Relaxed structures: P6/mmm La10Si8O3(10-10) on R32 Ni3Se2(01-12)

3 cells of La10Si8O3(10-10) on 6 of Ni3Se2(01-12), with [1-213] along [2-1-10]; the film is strained by +1.2% and −3.2% in the plane and +0.9% along its normal. The learned potential PET-MAD placed the film on the substrate, for up to three pairs of terminations. DFT then relaxed up to 6 Å on each side of the interface, with the rest of the substrate held and the rest of the film rigid, and the same atoms of each slab alone.

The strained slab of P6/mmm La10Si8O3(10-10) alone (60 La, 18 O and 48 Si atoms), relaxed in r2SCAN+rVV10:
126
Lattice="0 11.9191 0 -12.5698 -5.9595 0 0 0 30.24" pbc="T T F"
La -11.581 -4.26 6.468
La -7.392 -2.274 6.469
La -3.202 -0.288 6.468
Si -8.589 0.584 6.695
La -11.581 1.698 6.717
Si -4.4 2.571 6.695
La -7.392 3.685 6.717
Si -0.209 4.557 6.695
Si -10.384 4.8 6.694
La -3.201 5.672 6.717
Si -6.194 6.786 6.694
Si -2.004 8.772 6.694
O -9.488 -3.268 7.136
O -5.297 -1.281 7.136
O -1.107 0.705 7.137
La -10.245 -1.469 8.611
La -6.055 0.518 8.611
La -1.865 2.504 8.61
La -8.729 6.851 8.609
La -4.539 8.838 8.609
La -0.35 10.824 8.608
Si -9.045 1.599 8.755
Si -4.855 3.585 8.755
Si -9.929 3.785 8.753
Si -0.665 5.572 8.754
Si -5.739 5.772 8.754
Si -1.549 7.758 8.754
Si -11.582 -4.261 9.862
Si -7.392 -2.274 9.862
Si -3.202 -0.288 9.862
La -11.583 1.701 10.677
La -7.393 3.687 10.677
La -3.203 5.674 10.677
O -10.533 -0.791 11.463
La -8.441 0.21 11.462
O -6.343 1.195 11.463
La -4.251 2.196 11.462
O -2.153 3.182 11.463
La -0.061 4.183 11.462
La -10.536 5.177 11.461
O -8.437 6.161 11.46
La -6.346 7.163 11.461
O -4.247 8.147 11.46
La -2.156 9.15 11.461
O -0.057 10.134 11.46
La -9.485 -3.266 12.224
La -5.295 -1.28 12.224
La -1.105 0.707 12.224
Si -9.486 2.693 13.07
Si -5.296 4.68 13.07
Si -1.107 6.666 13.07
Si -12.033 -3.168 14.162
Si -7.843 -1.182 14.162
La -10.808 -0.132 14.241
Si -3.653 0.805 14.162
La -6.618 1.854 14.241
La -12.353 3.529 14.241
La -2.428 3.841 14.241
La -8.163 5.516 14.241
Si -11.128 6.565 14.162
La -3.973 7.502 14.241
Si -6.938 8.551 14.162
Si -2.748 10.538 14.162
La -9.486 -3.267 16.244
Si -12.484 -2.107 16.243
La -5.296 -1.281 16.244
Si -8.294 -0.121 16.243
La -1.106 0.706 16.244
O -11.582 1.696 16.244
Si -4.104 1.866 16.243
La -9.489 2.693 16.243
O -7.392 3.683 16.244
La -5.299 4.679 16.243
Si -10.682 5.504 16.244
O -3.203 5.669 16.244
La -1.109 6.666 16.243
Si -6.492 7.491 16.244
Si -2.302 9.477 16.244
La -10.809 -0.132 18.245
La -6.619 1.854 18.245
La -12.352 3.527 18.247
La -2.429 3.841 18.245
La -8.162 5.513 18.247
La -3.972 7.5 18.247
Si -12.032 -3.169 18.325
Si -7.842 -1.182 18.325
Si -3.652 0.805 18.325
Si -11.129 6.563 18.325
Si -6.939 8.55 18.325
Si -2.749 10.536 18.325
Si -9.482 2.691 19.414
Si -5.292 4.678 19.414
Si -1.102 6.664 19.414
La -9.482 -3.27 20.322
La -5.292 -1.284 20.322
La -1.102 0.703 20.322
La -8.464 0.255 21.001
La -4.274 2.241 21.001
La -0.084 4.228 21.001
La -10.5 5.126 20.998
La -6.31 7.112 20.998
La -2.12 9.099 20.998
O -10.447 -0.987 21.308
O -6.257 0.999 21.308
O -2.067 2.986 21.308
O -8.514 6.352 21.306
O -4.324 8.338 21.306
O -0.134 10.325 21.306
La -11.578 1.698 21.989
La -7.388 3.685 21.989
La -3.198 5.671 21.989
Si -11.572 -4.268 22.784
Si -7.382 -2.282 22.784
Si -3.192 -0.295 22.784
La -10.245 -1.385 23.67
La -6.055 0.602 23.67
Si -9.029 1.592 23.714
La -1.865 2.589 23.67
Si -4.839 3.578 23.714
Si -9.93 3.77 23.713
Si -0.649 5.565 23.714
Si -5.74 5.756 23.713
La -8.716 6.752 23.669
Si -1.55 7.743 23.713
La -4.526 8.739 23.669
La -0.336 10.725 23.669

The strained slab of P6/mmm La10Si8O3(10-10) alone (60 La, 18 O and 48 Si atoms), relaxed in r2SCAN+rVV10:
126
Lattice="0 11.9191 0 -12.5698 -5.9595 0 0 0 32" pbc="T T F"
La -12.346 0.449 6.47
La -8.156 2.436 6.47
La -3.966 4.422 6.47
O -10.473 1.959 6.787
O -6.283 3.946 6.788
O -2.094 5.932 6.788
La -11.418 4.039 7.344
La -7.228 6.026 7.345
La -3.038 8.012 7.345
Si -11.466 -1.653 8.248
Si -7.276 0.334 8.248
Si -3.086 2.32 8.248
Si -9.854 6.32 9.02
Si -5.664 8.307 9.02
Si -1.474 10.294 9.02
Si -8.916 4.129 9.094
Si -4.726 6.115 9.095
Si -0.536 8.102 9.094
La -8.6 -2.519 9.191
La -4.41 -0.534 9.191
La -0.22 1.452 9.191
La -10.134 1.107 9.265
La -5.944 3.094 9.265
La -1.755 5.081 9.265
Si -10.282 -4.552 11.159
Si -6.092 -2.565 11.16
La -11.461 -1.721 11.247
Si -1.902 -0.579 11.159
La -7.271 0.266 11.247
La -3.08 2.252 11.247
Si -8.467 3.098 11.233
La -11.474 4.249 11.193
Si -4.277 5.084 11.233
La -7.284 6.236 11.194
Si -0.086 7.071 11.233
La -3.094 8.223 11.193
O -9.358 -0.745 11.413
O -5.169 1.244 11.416
O -0.98 3.232 11.418
La -8.604 -2.544 13.218
La -4.414 -0.557 13.218
La -10.147 1.115 13.216
La -0.224 1.43 13.218
La -5.957 3.102 13.216
La -1.767 5.088 13.216
Si -8.924 4.152 13.296
Si -4.734 6.138 13.296
Si -9.827 6.339 13.296
Si -0.544 8.125 13.296
Si -5.637 8.326 13.296
Si -1.448 10.312 13.296
Si -11.469 -1.71 14.386
Si -7.279 0.276 14.386
Si -3.09 2.263 14.386
La -11.471 4.252 15.234
La -7.281 6.239 15.234
La -3.091 8.225 15.234
O -12.518 -5.178 15.999
La -10.42 -4.193 15.998
O -8.329 -3.192 15.999
La -6.23 -2.206 15.998
O -4.138 -1.206 15.999
La -2.04 -0.22 15.998
La -12.515 0.772 15.997
O -10.424 1.775 15.996
La -8.325 2.759 15.997
O -6.234 3.762 15.996
La -4.135 4.745 15.997
O -2.044 5.748 15.996
La -9.376 -0.717 16.76
La -5.186 1.269 16.76
La -0.996 3.256 16.76
Si -9.375 5.242 17.606
Si -5.185 7.229 17.606
Si -0.995 9.216 17.606
Si -11.018 -2.802 18.698
Si -6.828 -0.815 18.698
Si -11.923 -0.615 18.698
Si -2.638 1.171 18.698
Si -7.733 1.371 18.698
Si -3.543 3.358 18.698
La -10.698 2.42 18.777
La -6.508 4.407 18.777
La -12.243 6.082 18.777
La -2.318 6.393 18.777
La -8.053 8.068 18.777
La -3.863 10.055 18.777
Si -10.558 -3.871 20.75
Si -6.368 -1.885 20.75
Si -2.178 0.102 20.75
O -11.448 4.219 20.672
La -9.357 5.213 20.679
O -7.258 6.205 20.672
La -5.167 7.2 20.679
O -3.068 8.192 20.672
La -0.977 9.186 20.679
La -9.376 -0.724 20.787
Si -12.36 0.387 20.839
La -5.186 1.263 20.787
Si -8.171 2.374 20.839
La -0.996 3.249 20.787
Si -3.98 4.36 20.839
La -12.215 6.047 22.682
La -8.025 8.033 22.682
La -3.835 10.02 22.682
La -10.698 2.454 22.799
La -6.509 4.441 22.799
La -2.319 6.427 22.799
Si -11.005 -2.835 22.873
Si -6.815 -0.848 22.873
Si -2.625 1.138 22.873
Si -11.941 -0.639 22.987
Si -7.751 1.348 22.987
Si -3.561 3.334 22.987
Si -9.362 5.262 23.712
Si -5.172 7.249 23.712
Si -0.982 9.235 23.712
La -9.312 -0.945 24.636
La -5.122 1.042 24.636
La -0.932 3.028 24.636
O -8.396 -2.985 25.268
O -4.205 -0.998 25.268
O -0.016 0.988 25.268
La -10.248 -4.519 25.445
La -6.058 -2.532 25.445
La -1.868 -0.546 25.445
